Relaxed structures from a DFT study of an adlayer of acac on Cu(111)

They can include metastable forms and reference structures, such as a clean host or a free molecule. Learned potentials proposed many of the starting structures, and made any amorphous part.

A slab (C10Cu100H14O4), relaxed in rev-vdW-DF2 with the first 50 atoms held:
128
Lattice="12.7551 0 0 -6.3776 11.0463 0 0 0 27.5" pbc="T T F"
Cu 1.275 0.736 6
Cu 3.826 0.736 6
Cu 6.378 0.736 6
Cu 8.929 0.736 6
Cu 11.48 0.736 6
Cu 0 2.946 6
Cu 2.551 2.946 6
Cu 5.102 2.946 6
Cu 7.653 2.946 6
Cu 10.204 2.946 6
Cu -1.276 5.155 6
Cu 1.275 5.155 6
Cu 3.826 5.155 6
Cu 6.378 5.155 6
Cu 8.929 5.155 6
Cu -2.551 7.364 6
Cu 0 7.364 6
Cu 2.551 7.364 6
Cu 5.102 7.364 6
Cu 7.653 7.364 6
Cu -3.827 9.573 6
Cu -1.276 9.573 6
Cu 1.275 9.573 6
Cu 3.826 9.573 6
Cu 6.378 9.573 6
Cu 0 0 8.083
Cu 2.551 0 8.083
Cu 5.102 0 8.083
Cu 7.653 0 8.083
Cu 10.204 0 8.083
Cu -1.276 2.209 8.083
Cu 1.276 2.209 8.083
Cu 3.826 2.209 8.083
Cu 6.378 2.209 8.083
Cu 8.929 2.209 8.083
Cu -2.551 4.418 8.083
Cu 0 4.418 8.083
Cu 2.551 4.418 8.083
Cu 5.102 4.418 8.083
Cu 7.653 4.418 8.083
Cu -3.827 6.628 8.083
Cu -1.276 6.628 8.083
Cu 1.275 6.628 8.083
Cu 3.826 6.628 8.083
Cu 6.378 6.628 8.083
Cu -5.102 8.837 8.083
Cu -2.551 8.837 8.083
Cu 0 8.837 8.083
Cu 2.551 8.837 8.083
Cu 5.102 8.837 8.083
Cu 2.546 1.47 10.144
Cu 5.097 1.473 10.15
Cu 10.2 1.457 10.128
Cu -1.271 3.68 10.137
Cu 3.823 3.684 10.138
Cu 5.095 5.901 10.126
Cu 6.367 8.107 10.13
Cu -5.108 10.309 10.142
Cu -2.558 10.315 10.144
Cu -0.007 10.315 10.133
Cu 2.55 10.31 10.136
Cu 5.103 10.304 10.136
Cu 0 1.481 10.165
Cu 7.651 1.495 10.179
Cu 1.266 3.692 10.181
Cu 6.385 3.676 10.167
Cu 8.916 3.696 10.183
Cu -2.56 5.892 10.194
Cu 0.008 5.898 10.155
Cu 2.536 5.899 10.18
Cu 7.667 5.889 10.162
Cu -3.818 8.099 10.161
Cu -1.29 8.091 10.179
Cu 1.276 8.102 10.152
Cu 3.81 8.098 10.165
Cu 10.218 2.876 12.129
Cu -1.277 5.138 12.142
Cu 1.282 0.719 12.22
Cu 3.821 0.736 12.221
Cu 6.358 0.735 12.217
Cu 8.931 0.719 12.207
Cu 11.474 0.699 12.212
Cu 2.579 2.917 12.2
Cu 5.086 2.94 12.21
Cu 1.341 5.121 12.239
Cu 3.854 5.143 12.195
Cu 6.334 5.186 12.163
Cu -0.033 7.422 12.186
Cu 5.101 7.378 12.219
Cu 7.604 7.402 12.166
Cu -3.842 9.598 12.208
Cu -1.284 9.613 12.21
Cu 1.269 9.626 12.178
Cu 3.834 9.593 12.212
Cu 6.37 9.58 12.214
Cu -0.003 2.848 12.258
Cu 7.615 2.907 12.303
Cu 8.913 5.152 12.274
Cu -2.563 7.429 12.295
Cu 2.607 7.429 12.257
O -0.153 4.391 13.782
O 1.246 6.753 13.787
O 8.312 3.916 14.008
O -2.995 6.288 13.997
C -0.329 4.634 15.042
H 5.84 3.586 15.068
C 7.81 4.386 15.098
C -3.617 6.51 15.104
C 0.98 6.761 15.056
H -3.732 8.635 15.116
H 10.626 3.542 15.325
H 1.161 8.854 15.403
H -0.658 2.634 15.703
C 6.72 3.575 15.738
C 8.22 5.605 15.668
C 0.205 5.768 15.675
H 2.637 7.934 15.709
H 7.037 2.525 15.821
C -1.135 3.623 15.797
C -3.345 7.83 15.767
C 1.542 7.912 15.834
H -2.258 7.983 15.847
H 7.747 5.899 16.605
H 6.427 3.959 16.722
H 0.022 5.873 16.745
H -3.81 7.913 16.757
H -1.252 3.88 16.857
H 1.292 7.865 16.9

A slab (C15Cu100H21O6), relaxed in rev-vdW-DF2 with the first 50 atoms held:
142
Lattice="12.7551 0 0 -6.3776 11.0463 0 0 0 27.5" pbc="T T F"
Cu 1.275 0.736 6
Cu 3.826 0.736 6
Cu 6.378 0.736 6
Cu 8.929 0.736 6
Cu 11.48 0.736 6
Cu 0 2.946 6
Cu 2.551 2.946 6
Cu 5.102 2.946 6
Cu 7.653 2.946 6
Cu 10.204 2.946 6
Cu -1.276 5.155 6
Cu 1.275 5.155 6
Cu 3.826 5.155 6
Cu 6.378 5.155 6
Cu 8.929 5.155 6
Cu -2.551 7.364 6
Cu 0 7.364 6
Cu 2.551 7.364 6
Cu 5.102 7.364 6
Cu 7.653 7.364 6
Cu -3.827 9.573 6
Cu -1.276 9.573 6
Cu 1.275 9.573 6
Cu 3.826 9.573 6
Cu 6.378 9.573 6
Cu 0 0 8.083
Cu 2.551 0 8.083
Cu 5.102 0 8.083
Cu 7.653 0 8.083
Cu 10.204 0 8.083
Cu -1.276 2.209 8.083
Cu 1.276 2.209 8.083
Cu 3.826 2.209 8.083
Cu 6.378 2.209 8.083
Cu 8.929 2.209 8.083
Cu -2.551 4.418 8.083
Cu 0 4.418 8.083
Cu 2.551 4.418 8.083
Cu 5.102 4.418 8.083
Cu 7.653 4.418 8.083
Cu -3.827 6.628 8.083
Cu -1.276 6.628 8.083
Cu 1.275 6.628 8.083
Cu 3.826 6.628 8.083
Cu 6.378 6.628 8.083
Cu -5.102 8.837 8.083
Cu -2.551 8.837 8.083
Cu 0 8.837 8.083
Cu 2.551 8.837 8.083
Cu 5.102 8.837 8.083
Cu 7.653 1.474 10.141
Cu 10.191 1.48 10.139
Cu 8.925 3.684 10.14
Cu -2.563 5.894 10.132
Cu -0.009 5.892 10.145
Cu 2.549 5.888 10.15
Cu 7.639 5.878 10.148
Cu -3.826 8.12 10.141
Cu -1.289 8.103 10.13
Cu 6.358 8.082 10.139
Cu -5.089 10.325 10.147
Cu -2.553 10.311 10.145
Cu 0 10.314 10.131
Cu 5.081 10.3 10.144
Cu 0.004 1.475 10.165
Cu 2.551 1.471 10.164
Cu 5.101 1.482 10.164
Cu -1.271 3.673 10.172
Cu 1.27 3.677 10.17
Cu 3.829 3.681 10.162
Cu 6.368 3.696 10.19
Cu 5.101 5.894 10.2
Cu 1.273 8.098 10.151
Cu 3.824 8.092 10.205
Cu 2.563 10.299 10.182
Cu 7.693 7.377 12.146
Cu 6.383 9.577 12.121
Cu 1.211 0.713 12.213
Cu 3.89 0.721 12.184
Cu 6.405 0.716 12.212
Cu 8.912 0.745 12.225
Cu 11.425 0.732 12.166
Cu 2.536 2.939 12.174
Cu 7.677 2.934 12.217
Cu 10.168 2.943 12.221
Cu 8.944 5.149 12.199
Cu -1.324 5.174 12.218
Cu 1.173 5.162 12.187
Cu 3.811 5.161 12.173
Cu -2.556 7.354 12.213
Cu -0.064 7.383 12.195
Cu 2.456 7.394 12.206
Cu -3.811 9.514 12.241
Cu -1.253 9.558 12.185
Cu 1.247 9.585 12.215
Cu 5.171 2.903 12.25
Cu -0.099 2.982 12.273
Cu 6.44 5.147 12.291
Cu 5.124 7.375 12.262
Cu 3.795 9.605 12.304
O 3.967 3.509 13.832
O 2.53 5.857 13.779
O -3.782 11.024 13.811
O 1.026 2.235 13.884
O 4.388 8.471 14.011
O 5.84 6.08 14.072
H 8.41 5.901 14.975
H 5.145 10.863 14.985
C 0.96 2 15.146
C 4.023 3.721 15.101
C 2.61 5.777 15.069
C 6.408 6.617 15.089
C 5.068 8.738 15.074
C -3.956 11.021 15.094
H 5.942 2.879 15.463
H 2.316 7.84 15.511
H -3.787 8.933 15.474
H -1.005 2.678 15.604
H 0.845 6.863 15.569
C 6.02 7.864 15.626
H -2.26 9.816 15.586
H 4.598 1.768 15.747
H 0.239 3.929 15.72
C 3.308 4.756 15.731
C 7.571 5.878 15.696
C 4.821 10.083 15.7
C 1.669 0.95 15.765
H 7.312 4.818 15.839
C 1.917 6.865 15.834
C -3.333 9.873 15.834
C 4.925 2.811 15.884
C 0.029 2.871 15.94
H 3.74 10.229 15.851
H 6.541 8.203 16.521
H 7.903 6.314 16.646
H 5.357 10.218 16.647
H 1.568 0.847 16.846
H 3.369 4.818 16.818
H 2.028 6.757 16.92
H -3.461 9.949 16.922
H 0.1 2.694 17.02
H 4.947 3.052 16.954

A slab (C15Cu100H21O6), relaxed in rev-vdW-DF2 with the first 50 atoms held:
142
Lattice="12.7551 0 0 -6.3776 11.0463 0 0 0 27.5" pbc="T T F"
Cu 1.275 0.736 6
Cu 3.826 0.736 6
Cu 6.378 0.736 6
Cu 8.929 0.736 6
Cu 11.48 0.736 6
Cu 0 2.946 6
Cu 2.551 2.946 6
Cu 5.102 2.946 6
Cu 7.653 2.946 6
Cu 10.204 2.946 6
Cu -1.276 5.155 6
Cu 1.275 5.155 6
Cu 3.826 5.155 6
Cu 6.378 5.155 6
Cu 8.929 5.155 6
Cu -2.551 7.364 6
Cu 0 7.364 6
Cu 2.551 7.364 6
Cu 5.102 7.364 6
Cu 7.653 7.364 6
Cu -3.827 9.573 6
Cu -1.276 9.573 6
Cu 1.275 9.573 6
Cu 3.826 9.573 6
Cu 6.378 9.573 6
Cu 0 0 8.083
Cu 2.551 0 8.083
Cu 5.102 0 8.083
Cu 7.653 0 8.083
Cu 10.204 0 8.083
Cu -1.276 2.209 8.083
Cu 1.276 2.209 8.083
Cu 3.826 2.209 8.083
Cu 6.378 2.209 8.083
Cu 8.929 2.209 8.083
Cu -2.551 4.418 8.083
Cu 0 4.418 8.083
Cu 2.551 4.418 8.083
Cu 5.102 4.418 8.083
Cu 7.653 4.418 8.083
Cu -3.827 6.628 8.083
Cu -1.276 6.628 8.083
Cu 1.275 6.628 8.083
Cu 3.826 6.628 8.083
Cu 6.378 6.628 8.083
Cu -5.102 8.837 8.083
Cu -2.551 8.837 8.083
Cu 0 8.837 8.083
Cu 2.551 8.837 8.083
Cu 5.102 8.837 8.083
Cu -0.003 1.473 10.112
Cu 7.643 1.466 10.133
Cu 10.19 1.477 10.138
Cu -1.287 3.695 10.13
Cu 6.375 3.684 10.135
Cu 8.926 3.689 10.134
Cu -2.555 5.906 10.133
Cu -1.287 8.108 10.135
Cu -5.092 10.309 10.113
Cu -0.007 10.305 10.133
Cu 5.077 10.301 10.146
Cu 2.564 1.491 10.175
Cu 5.091 1.478 10.177
Cu 1.29 3.682 10.176
Cu 3.823 3.69 10.193
Cu 0.011 5.886 10.169
Cu 2.543 5.885 10.194
Cu 5.098 5.906 10.178
Cu 7.646 5.899 10.16
Cu -3.842 8.096 10.156
Cu 1.282 8.093 10.167
Cu 3.827 8.095 10.218
Cu 6.37 8.092 10.157
Cu -2.55 10.336 10.165
Cu 2.558 10.296 10.178
Cu 1.223 0.718 12.142
Cu -0.079 2.913 12.139
Cu 6.406 9.632 12.129
Cu 6.396 0.712 12.202
Cu 8.912 0.76 12.208
Cu 11.457 0.771 12.174
Cu 5.17 2.883 12.199
Cu 7.698 2.922 12.179
Cu 10.188 2.951 12.22
Cu 6.461 5.141 12.181
Cu 8.951 5.144 12.202
Cu -1.332 5.161 12.197
Cu 3.812 5.16 12.194
Cu -2.558 7.372 12.215
Cu -0.066 7.378 12.213
Cu -3.829 9.575 12.188
Cu -1.289 9.568 12.216
Cu 1.228 9.594 12.211
Cu 3.829 0.691 12.297
Cu 2.501 2.918 12.262
Cu 1.152 5.148 12.275
Cu 2.432 7.417 12.254
Cu 5.147 7.44 12.255
Cu 7.7 7.369 12.257
Cu 3.798 9.649 12.286
O 5.133 4.347 13.726
O 3.362 6.459 13.805
O 3.283 1.776 14.021
O 1.66 4.045 14.012
O 6.443 7.301 14.008
O 4.347 9.202 14.161
H -0.934 4.039 14.907
H 11.303 0.743 14.952
C 1.118 3.488 15.038
C 5.022 4.385 15.021
H -3.854 10.384 15.012
C 2.594 1.463 15.065
C 3.386 6.272 15.074
H -3.876 7.479 15.124
C 6.781 7.876 15.114
C 5.029 9.671 15.131
H 5.503 2.353 15.435
H 6.881 3.458 15.506
H 1.461 7.094 15.456
C 1.578 2.278 15.594
C -0.096 4.158 15.621
C 2.893 0.129 15.691
H 0.075 5.239 15.722
C 4.211 5.306 15.688
C 6.138 8.988 15.678
C 4.627 11.014 15.684
H 9.909 0.026 15.775
C 5.814 3.356 15.77
C 8.008 7.314 15.783
H 2.803 8.181 15.81
H -2.396 11.036 15.775
H 7.898 6.224 15.891
C 2.472 7.134 15.892
H 1.059 1.911 16.479
H 11.482 0.192 16.647
H -0.39 3.731 16.588
H 6.581 9.404 16.583
H 2.418 0.005 16.672
H 4.169 5.237 16.775
H 8.203 7.766 16.764
H 5.692 3.439 16.857
H 2.44 6.837 16.948

A slab (C15Cu100H21O6), relaxed in rev-vdW-DF2 with the first 50 atoms held:
142
Lattice="12.7551 0 0 -6.3776 11.0463 0 0 0 27.5" pbc="T T F"
Cu 1.275 0.736 6
Cu 3.826 0.736 6
Cu 6.378 0.736 6
Cu 8.929 0.736 6
Cu 11.48 0.736 6
Cu 0 2.946 6
Cu 2.551 2.946 6
Cu 5.102 2.946 6
Cu 7.653 2.946 6
Cu 10.204 2.946 6
Cu -1.276 5.155 6
Cu 1.275 5.155 6
Cu 3.826 5.155 6
Cu 6.378 5.155 6
Cu 8.929 5.155 6
Cu -2.551 7.364 6
Cu 0 7.364 6
Cu 2.551 7.364 6
Cu 5.102 7.364 6
Cu 7.653 7.364 6
Cu -3.827 9.573 6
Cu -1.276 9.573 6
Cu 1.275 9.573 6
Cu 3.826 9.573 6
Cu 6.378 9.573 6
Cu 0 0 8.083
Cu 2.551 0 8.083
Cu 5.102 0 8.083
Cu 7.653 0 8.083
Cu 10.204 0 8.083
Cu -1.276 2.209 8.083
Cu 1.276 2.209 8.083
Cu 3.826 2.209 8.083
Cu 6.378 2.209 8.083
Cu 8.929 2.209 8.083
Cu -2.551 4.418 8.083
Cu 0 4.418 8.083
Cu 2.551 4.418 8.083
Cu 5.102 4.418 8.083
Cu 7.653 4.418 8.083
Cu -3.827 6.628 8.083
Cu -1.276 6.628 8.083
Cu 1.275 6.628 8.083
Cu 3.826 6.628 8.083
Cu 6.378 6.628 8.083
Cu -5.102 8.837 8.083
Cu -2.551 8.837 8.083
Cu 0 8.837 8.083
Cu 2.551 8.837 8.083
Cu 5.102 8.837 8.083
Cu 2.542 1.466 10.148
Cu 5.111 1.498 10.147
Cu 7.654 1.473 10.138
Cu 10.194 1.482 10.141
Cu -1.285 3.684 10.142
Cu 1.268 3.687 10.136
Cu 8.93 3.679 10.136
Cu -0.004 5.896 10.141
Cu 7.646 5.873 10.13
Cu -1.29 8.103 10.15
Cu 6.351 8.087 10.123
Cu -2.56 10.304 10.146
Cu 0.005 10.316 10.121
Cu 5.074 10.313 10.137
Cu 0.012 1.459 10.164
Cu 3.832 3.689 10.17
Cu 6.369 3.696 10.191
Cu -2.555 5.921 10.168
Cu 2.555 5.887 10.176
Cu 5.092 5.892 10.216
Cu -3.813 8.121 10.158
Cu 1.285 8.095 10.159
Cu 3.821 8.094 10.218
Cu -5.083 10.314 10.158
Cu 2.562 10.301 10.179
Cu 3.852 0.739 12.14
Cu 7.661 7.365 12.083
Cu 6.356 9.587 12.083
Cu 6.396 0.728 12.209
Cu 8.914 0.753 12.222
Cu 11.446 0.762 12.178
Cu -0.046 2.945 12.217
Cu 2.479 2.915 12.151
Cu 7.683 2.927 12.212
Cu 10.196 2.945 12.221
Cu -1.298 5.146 12.225
Cu 1.179 5.115 12.188
Cu 3.774 5.128 12.23
Cu 8.954 5.131 12.181
Cu -0.041 7.37 12.186
Cu 2.454 7.386 12.25
Cu -1.241 9.605 12.157
Cu 1.248 9.588 12.214
Cu 1.235 0.767 12.288
Cu 5.146 2.889 12.261
Cu 6.455 5.128 12.268
Cu -2.536 7.341 12.299
Cu 5.107 7.374 12.266
Cu -3.835 9.589 12.265
Cu 3.786 9.631 12.3
O 4.234 3.747 13.887
O 2.763 6.087 13.896
O 6.05 6.286 13.979
O -3.2 8.442 14.015
O 4.541 8.637 13.992
O -4.742 10.761 14.043
H 8.555 5.929 14.844
H 11.713 0.004 14.909
C 6.627 6.822 15
C 5.268 8.928 15.017
H 2.26 2.101 15.085
C 4.368 3.975 15.146
H -0.698 8.267 15.056
C -2.713 8.927 15.102
C -4.1 11.014 15.126
C 2.965 6.043 15.166
H 6.274 3.071 15.433
H 2.467 8.098 15.473
C 6.25 8.067 15.536
C 7.769 6.061 15.611
C 5.036 10.275 15.638
C -1.575 8.165 15.723
C -3.151 10.134 15.682
C 1.988 1.29 15.784
H 4.914 1.998 15.754
C 3.721 5.037 15.798
H -1.817 7.092 15.761
H 3.961 10.419 15.827
C 5.27 3.032 15.891
H 7.435 5.053 15.901
H 0.906 1.386 15.96
H 1.239 6.944 16.023
C 2.325 7.132 15.98
H 6.816 8.425 16.396
H 8.196 6.573 16.482
H -2.67 10.441 16.611
H 5.603 10.415 16.568
H 2.528 1.427 16.73
H -1.311 8.531 16.723
H 3.862 5.123 16.876
H 5.34 3.264 16.961
H 2.716 7.178 17.004

A slab (C15Cu100H21O6), relaxed in rev-vdW-DF2 with the first 50 atoms held:
142
Lattice="12.7551 0 0 -6.3776 11.0463 0 0 0 27.5" pbc="T T F"
Cu 1.275 0.736 6
Cu 3.826 0.736 6
Cu 6.378 0.736 6
Cu 8.929 0.736 6
Cu 11.48 0.736 6
Cu 0 2.946 6
Cu 2.551 2.946 6
Cu 5.102 2.946 6
Cu 7.653 2.946 6
Cu 10.204 2.946 6
Cu -1.276 5.155 6
Cu 1.275 5.155 6
Cu 3.826 5.155 6
Cu 6.378 5.155 6
Cu 8.929 5.155 6
Cu -2.551 7.364 6
Cu 0 7.364 6
Cu 2.551 7.364 6
Cu 5.102 7.364 6
Cu 7.653 7.364 6
Cu -3.827 9.573 6
Cu -1.276 9.573 6
Cu 1.275 9.573 6
Cu 3.826 9.573 6
Cu 6.378 9.573 6
Cu 0 0 8.083
Cu 2.551 0 8.083
Cu 5.102 0 8.083
Cu 7.653 0 8.083
Cu 10.204 0 8.083
Cu -1.276 2.209 8.083
Cu 1.276 2.209 8.083
Cu 3.826 2.209 8.083
Cu 6.378 2.209 8.083
Cu 8.929 2.209 8.083
Cu -2.551 4.418 8.083
Cu 0 4.418 8.083
Cu 2.551 4.418 8.083
Cu 5.102 4.418 8.083
Cu 7.653 4.418 8.083
Cu -3.827 6.628 8.083
Cu -1.276 6.628 8.083
Cu 1.275 6.628 8.083
Cu 3.826 6.628 8.083
Cu 6.378 6.628 8.083
Cu -5.102 8.837 8.083
Cu -2.551 8.837 8.083
Cu 0 8.837 8.083
Cu 2.551 8.837 8.083
Cu 5.102 8.837 8.083
Cu 7.654 1.475 10.141
Cu 10.191 1.481 10.139
Cu 8.926 3.685 10.14
Cu -2.562 5.896 10.131
Cu -0.008 5.893 10.144
Cu 7.64 5.88 10.146
Cu -3.824 8.121 10.139
Cu -1.287 8.104 10.129
Cu 6.358 8.082 10.138
Cu -5.089 10.324 10.144
Cu -2.552 10.313 10.144
Cu 0.002 10.315 10.131
Cu 5.081 10.301 10.144
Cu 0.005 1.477 10.163
Cu 2.552 1.472 10.162
Cu 5.102 1.484 10.165
Cu -1.27 3.674 10.171
Cu 1.271 3.678 10.169
Cu 3.828 3.681 10.167
Cu 6.368 3.697 10.189
Cu 2.551 5.888 10.152
Cu 5.1 5.894 10.201
Cu 1.276 8.099 10.152
Cu 3.825 8.093 10.208
Cu 2.564 10.3 10.182
Cu 7.696 7.381 12.143
Cu 6.386 9.579 12.119
Cu 1.206 0.715 12.207
Cu 3.893 0.724 12.185
Cu 6.408 0.718 12.213
Cu 8.914 0.748 12.224
Cu 11.429 0.737 12.169
Cu 2.536 2.934 12.177
Cu 7.679 2.937 12.216
Cu 10.171 2.946 12.222
Cu -1.322 5.177 12.217
Cu 1.176 5.165 12.184
Cu 3.808 5.16 12.18
Cu 8.947 5.151 12.197
Cu -2.554 7.358 12.214
Cu -0.062 7.385 12.195
Cu 2.459 7.397 12.209
Cu -3.809 9.518 12.237
Cu -1.251 9.56 12.185
Cu 1.249 9.588 12.215
Cu 5.173 2.904 12.254
Cu -0.098 2.983 12.271
Cu 6.445 5.15 12.287
Cu 5.124 7.377 12.265
Cu 3.797 9.609 12.305
O 2.579 0.029 13.793
O 4.021 3.582 13.836
O 2.53 5.89 13.788
O 1.091 2.347 13.885
O 4.394 8.512 14.022
O 5.866 6.135 14.059
H 8.443 5.956 14.943
H 5.2 10.917 14.943
C 2.457 0.059 15.083
C 1.017 2.099 15.145
C 4.078 3.792 15.104
C 2.637 5.827 15.077
C 6.443 6.676 15.07
C 5.101 8.795 15.062
H 5.998 2.943 15.455
H 2.342 7.893 15.502
H -3.718 9.024 15.491
H -2.2 9.927 15.548
H -0.958 2.737 15.608
H 0.876 6.912 15.596
C 6.065 7.926 15.603
H 0.258 4.016 15.716
C 3.357 4.821 15.737
C 7.609 5.937 15.67
C 4.876 10.151 15.672
C 1.728 1.047 15.759
H 4.651 1.841 15.759
H 7.35 4.879 15.819
C 1.951 6.921 15.842
C -3.267 9.975 15.824
H 3.798 10.312 15.834
C 4.984 2.884 15.885
C 0.072 2.955 15.94
H 6.602 8.273 16.486
H 7.95 6.376 16.616
H 5.426 10.295 16.611
H 1.644 0.953 16.842
H 3.43 4.89 16.822
H 2.082 6.824 16.927
H -3.366 10.069 16.913
H 0.149 2.78 17.02
H 5.017 3.131 16.954

A slab (C20Cu100H28O8), relaxed in rev-vdW-DF2 with the first 50 atoms held:
156
Lattice="12.7551 0 0 -6.3776 11.0463 0 0 0 27.5" pbc="T T F"
Cu 1.275 0.736 6
Cu 3.826 0.736 6
Cu 6.378 0.736 6
Cu 8.929 0.736 6
Cu 11.48 0.736 6
Cu 0 2.946 6
Cu 2.551 2.946 6
Cu 5.102 2.946 6
Cu 7.653 2.946 6
Cu 10.204 2.946 6
Cu -1.276 5.155 6
Cu 1.275 5.155 6
Cu 3.826 5.155 6
Cu 6.378 5.155 6
Cu 8.929 5.155 6
Cu -2.551 7.364 6
Cu 0 7.364 6
Cu 2.551 7.364 6
Cu 5.102 7.364 6
Cu 7.653 7.364 6
Cu -3.827 9.573 6
Cu -1.276 9.573 6
Cu 1.275 9.573 6
Cu 3.826 9.573 6
Cu 6.378 9.573 6
Cu 0 0 8.083
Cu 2.551 0 8.083
Cu 5.102 0 8.083
Cu 7.653 0 8.083
Cu 10.204 0 8.083
Cu -1.276 2.209 8.083
Cu 1.276 2.209 8.083
Cu 3.826 2.209 8.083
Cu 6.378 2.209 8.083
Cu 8.929 2.209 8.083
Cu -2.551 4.418 8.083
Cu 0 4.418 8.083
Cu 2.551 4.418 8.083
Cu 5.102 4.418 8.083
Cu 7.653 4.418 8.083
Cu -3.827 6.628 8.083
Cu -1.276 6.628 8.083
Cu 1.275 6.628 8.083
Cu 3.826 6.628 8.083
Cu 6.378 6.628 8.083
Cu -5.102 8.837 8.083
Cu -2.551 8.837 8.083
Cu 0 8.837 8.083
Cu 2.551 8.837 8.083
Cu 5.102 8.837 8.083
Cu 2.543 1.496 10.126
Cu 5.107 1.499 10.126
Cu 7.667 1.488 10.13
Cu -1.279 3.689 10.139
Cu -2.549 5.9 10.148
Cu -0.009 5.894 10.145
Cu 2.544 5.894 10.118
Cu 5.097 5.919 10.144
Cu 7.661 5.908 10.139
Cu 3.833 8.113 10.143
Cu -0.024 1.47 10.153
Cu 10.224 1.459 10.159
Cu 1.294 3.672 10.159
Cu 3.837 3.676 10.177
Cu 6.372 3.674 10.178
Cu 8.908 3.672 10.158
Cu -3.823 8.108 10.195
Cu -1.284 8.102 10.198
Cu 1.25 8.108 10.176
Cu 6.378 8.107 10.191
Cu -5.096 10.3 10.172
Cu -2.544 10.293 10.151
Cu -0.011 10.294 10.153
Cu 2.529 10.296 10.168
Cu 5.101 10.32 10.168
Cu 1.288 0.794 12.146
Cu 3.829 0.781 12.085
Cu 6.386 0.763 12.089
Cu 6.355 5.189 12.142
Cu 8.93 0.753 12.174
Cu 10.208 2.942 12.201
Cu 0.004 2.972 12.198
Cu -1.275 5.084 12.201
Cu 1.296 5.147 12.18
Cu 8.922 5.106 12.161
Cu 3.811 5.199 12.156
Cu 0.055 7.33 12.227
Cu -2.554 7.358 12.208
Cu 2.532 7.35 12.17
Cu 7.602 7.378 12.237
Cu 3.778 9.598 12.183
Cu 6.411 9.633 12.222
Cu 11.464 0.764 12.297
Cu 2.519 2.977 12.3
Cu 5.109 2.974 12.279
Cu 7.689 2.953 12.291
Cu 5.06 7.333 12.257
Cu -3.854 9.648 12.266
Cu -1.28 9.618 12.253
Cu 1.292 9.595 12.296
O -1.205 6.756 13.835
O 5.087 8.824 13.814
O -3.962 6.898 13.868
O 3.837 2.898 14.042
O -2.786 9.737 14.043
O 0.013 9.671 14.02
O 6.618 2.728 14.073
O 12.007 0.587 14.259
H 2.075 0.795 14.818
H 8.071 0.525 14.914
H 3.069 7.48 14.942
C 4.633 8.914 15.03
C -0.116 10.456 15.037
C -2.619 10.551 15.024
C 4.014 3.534 15.143
H 8.412 4.37 15.147
H 2.367 4.868 15.103
C -1.318 6.903 15.113
C -3.803 7.108 15.128
C 6.515 3.389 15.166
C 11.558 0.3 15.409
H 4.624 6.803 15.422
H 0.648 7.653 15.436
H 7.276 8.369 15.478
C 2.527 0.152 15.596
C 3.967 7.677 15.559
C -1.354 10.87 15.554
C 5.276 3.763 15.727
C 1.16 10.949 15.657
C 7.804 3.77 15.846
C 2.775 4.099 15.784
H 0.443 5.932 15.811
H 6.963 6.654 15.755
C -2.552 7.042 15.765
C 4.706 10.07 15.81
H -4.602 10.433 15.845
H 2.005 3.316 15.866
C -0.036 6.921 15.893
C 7.712 7.449 15.9
H 1.821 10.098 15.882
H 10.981 2.278 15.979
H 8.386 2.859 16.059
H 5.048 0.516 16.396
C 11.54 1.432 16.412
H 2.746 0.76 16.484
H 7.366 0.493 16.568
H -0.184 1.785 16.575
H 3.672 7.767 16.613
H 5.297 4.306 16.672
H 7.652 4.331 16.777
H 2.964 4.546 16.769
H -2.531 7.199 16.843
H 4.323 9.99 16.828
H -0.19 7.162 16.953
H 7.901 7.591 16.973
H 11.099 1.151 17.377
